Relaxed structures from a DFT study of Ti on Co's site in Co (Fm-3m)

They can include metastable forms and reference structures, such as a clean host or a free molecule. Learned potentials proposed many of the starting structures, and made any amorphous part.

A periodic cell (Co107Ti, net moment 178.9 μB), relaxed in RPBE:
108
Lattice="0 -10.6665 0 -10.6665 0 0 0 0 -10.6665" pbc="T T T"
Co -5.333 -8.889 -10.661
Co 0 -3.555 -10.661
Co -5.333 -10.661 -8.889
Co -7.138 -8.889 -8.889
Co -3.529 -8.889 -8.889
Ti 0 -8.889 -8.889
Co -8.846 -7.069 -8.889
Co -5.333 -7.116 -8.889
Co -1.82 -7.069 -8.889
Co 0 -5.36 -8.889
Co -7.102 -5.324 -8.889
Co -3.564 -5.324 -8.889
Co -8.894 -3.555 -8.889
Co -5.333 -3.555 -8.889
Co -1.772 -3.555 -8.889
Co -7.102 -1.787 -8.889
Co -3.564 -1.787 -8.889
Co 0 -1.751 -8.889
Co -8.846 -0.042 -8.889
Co -1.82 -0.042 -8.889
Co -8.846 -8.889 -7.069
Co -5.333 -8.889 -7.116
Co -1.82 -8.889 -7.069
Co -7.108 -7.106 -7.106
Co -3.558 -7.106 -7.106
Co 0 -7.069 -7.069
Co -8.884 -5.33 -7.106
Co -5.333 -5.33 -7.109
Co -1.783 -5.33 -7.106
Co -7.107 -3.555 -7.109
Co -3.559 -3.555 -7.109
Co 0 -3.555 -7.116
Co -8.884 -1.781 -7.106
Co -5.333 -1.781 -7.109
Co -1.783 -1.781 -7.106
Co -7.108 -0.005 -7.106
Co -3.558 -0.005 -7.106
Co 0 -0.042 -7.069
Co 0 -8.889 -5.36
Co -7.102 -8.889 -5.324
Co -3.564 -8.889 -5.324
Co -8.884 -7.106 -5.33
Co -5.333 -7.109 -5.33
Co -1.783 -7.106 -5.33
Co -7.108 -5.33 -5.33
Co -3.558 -5.33 -5.33
Co 0 -5.324 -5.324
Co -8.887 -3.555 -5.33
Co -5.333 -3.555 -5.333
Co -1.78 -3.555 -5.33
Co -7.108 -1.781 -5.33
Co -3.558 -1.781 -5.33
Co 0 -1.787 -5.324
Co -8.884 -0.005 -5.33
Co -5.333 -0.002 -5.33
Co -1.783 -0.005 -5.33
Co 0 -10.661 -3.555
Co -8.894 -8.889 -3.555
Co -5.333 -8.889 -3.555
Co -1.772 -8.889 -3.555
Co -7.107 -7.109 -3.555
Co -3.559 -7.109 -3.555
Co 0 -7.116 -3.555
Co -8.887 -5.33 -3.555
Co -5.333 -5.333 -3.555
Co -1.78 -5.33 -3.555
Co -7.11 -3.555 -3.555
Co -3.556 -3.555 -3.555
Co 0 -3.555 -3.555
Co -8.887 -1.781 -3.555
Co -5.333 -1.778 -3.555
Co -1.78 -1.781 -3.555
Co -7.107 -0.002 -3.555
Co -3.559 -0.002 -3.555
Co -7.102 -8.889 -1.787
Co -3.564 -8.889 -1.787
Co 0 -8.889 -1.751
Co -8.884 -7.106 -1.781
Co -5.333 -7.109 -1.781
Co -1.783 -7.106 -1.781
Co -7.108 -5.33 -1.781
Co -3.558 -5.33 -1.781
Co 0 -5.324 -1.787
Co -8.887 -3.555 -1.781
Co -5.333 -3.555 -1.778
Co -1.78 -3.555 -1.781
Co -7.108 -1.781 -1.781
Co -3.558 -1.781 -1.781
Co 0 -1.787 -1.787
Co -8.884 -0.005 -1.781
Co -5.333 -0.002 -1.781
Co -1.783 -0.005 -1.781
Co -8.846 -8.889 -0.042
Co -1.82 -8.889 -0.042
Co -7.108 -7.106 -0.005
Co -3.558 -7.106 -0.005
Co 0 -7.069 -0.042
Co -8.884 -5.33 -0.005
Co -5.333 -5.33 -0.002
Co -1.783 -5.33 -0.005
Co -7.107 -3.555 -0.002
Co -3.559 -3.555 -0.002
Co -8.884 -1.781 -0.005
Co -5.333 -1.781 -0.002
Co -1.783 -1.781 -0.005
Co -7.108 -0.005 -0.005
Co -3.558 -0.005 -0.005
Co 0 -0.042 -0.042

A periodic cell (Co107Ti, net moment 169.3 μB), relaxed in PBEsol:
108
Lattice="0 -10.3999 0 -10.3999 0 0 0 0 -10.3999" pbc="T T T"
Co -5.2 -8.667 -10.396
Co 0 -3.467 -10.396
Co -5.2 -10.396 -8.667
Co -6.957 -8.667 -8.667
Co -3.443 -8.667 -8.667
Ti 0 -8.667 -8.667
Co -8.627 -6.894 -8.667
Co -5.2 -6.938 -8.667
Co -1.772 -6.894 -8.667
Co -6.926 -5.192 -8.667
Co -3.474 -5.192 -8.667
Co 0 -5.223 -8.667
Co -8.671 -3.467 -8.667
Co -5.2 -3.467 -8.667
Co -1.729 -3.467 -8.667
Co -6.926 -1.741 -8.667
Co -3.474 -1.741 -8.667
Co 0 -1.71 -8.667
Co -8.627 -0.039 -8.667
Co -1.772 -0.039 -8.667
Co -8.627 -8.667 -6.894
Co -5.2 -8.667 -6.938
Co -1.772 -8.667 -6.894
Co -6.93 -6.929 -6.929
Co -3.47 -6.929 -6.929
Co 0 -6.894 -6.894
Co -8.662 -5.197 -6.929
Co -5.2 -5.197 -6.932
Co -1.738 -5.197 -6.929
Co -6.93 -3.467 -6.932
Co -3.47 -3.467 -6.932
Co 0 -3.467 -6.938
Co -8.662 -1.736 -6.929
Co -5.2 -1.736 -6.932
Co -1.738 -1.736 -6.929
Co -6.93 -0.004 -6.929
Co -3.47 -0.004 -6.929
Co 0 -0.039 -6.894
Co -6.926 -8.667 -5.192
Co -3.474 -8.667 -5.192
Co 0 -8.667 -5.223
Co -8.662 -6.929 -5.197
Co -5.2 -6.932 -5.197
Co -1.738 -6.929 -5.197
Co -6.931 -5.198 -5.198
Co -3.469 -5.198 -5.198
Co 0 -5.192 -5.192
Co -8.665 -3.467 -5.197
Co -5.2 -3.467 -5.2
Co -1.735 -3.467 -5.197
Co -6.931 -1.736 -5.198
Co -3.469 -1.736 -5.198
Co 0 -1.741 -5.192
Co -8.662 -0.004 -5.197
Co -5.2 -0.002 -5.197
Co -1.738 -0.004 -5.197
Co 0 -10.396 -3.467
Co -8.671 -8.667 -3.467
Co -5.2 -8.667 -3.467
Co -1.729 -8.667 -3.467
Co -6.93 -6.932 -3.467
Co -3.47 -6.932 -3.467
Co 0 -6.938 -3.467
Co -8.665 -5.197 -3.467
Co -5.2 -5.2 -3.467
Co -1.735 -5.197 -3.467
Co -6.933 -3.467 -3.467
Co -3.467 -3.467 -3.467
Co 0 -3.467 -3.467
Co -8.665 -1.736 -3.467
Co -5.2 -1.734 -3.467
Co -1.735 -1.736 -3.467
Co -6.93 -0.002 -3.467
Co -3.47 -0.002 -3.467
Co -6.926 -8.667 -1.741
Co -3.474 -8.667 -1.741
Co 0 -8.667 -1.71
Co -8.662 -6.929 -1.736
Co -5.2 -6.932 -1.736
Co -1.738 -6.929 -1.736
Co -6.931 -5.198 -1.736
Co -3.469 -5.198 -1.736
Co 0 -5.192 -1.741
Co -8.665 -3.467 -1.736
Co -5.2 -3.467 -1.734
Co -1.735 -3.467 -1.736
Co -6.931 -1.736 -1.736
Co -3.469 -1.736 -1.736
Co 0 -1.741 -1.741
Co -8.662 -0.004 -1.736
Co -5.2 -0.002 -1.736
Co -1.738 -0.004 -1.736
Co -8.627 -8.667 -0.039
Co -1.772 -8.667 -0.039
Co -6.93 -6.929 -0.004
Co -3.47 -6.929 -0.004
Co 0 -6.894 -0.039
Co -8.662 -5.197 -0.004
Co -5.2 -5.197 -0.002
Co -1.738 -5.197 -0.004
Co -6.93 -3.467 -0.002
Co -3.47 -3.467 -0.002
Co -8.662 -1.736 -0.004
Co -5.2 -1.736 -0.002
Co -1.738 -1.736 -0.004
Co -6.93 -0.004 -0.004
Co -3.47 -0.004 -0.004
Co 0 -0.039 -0.039
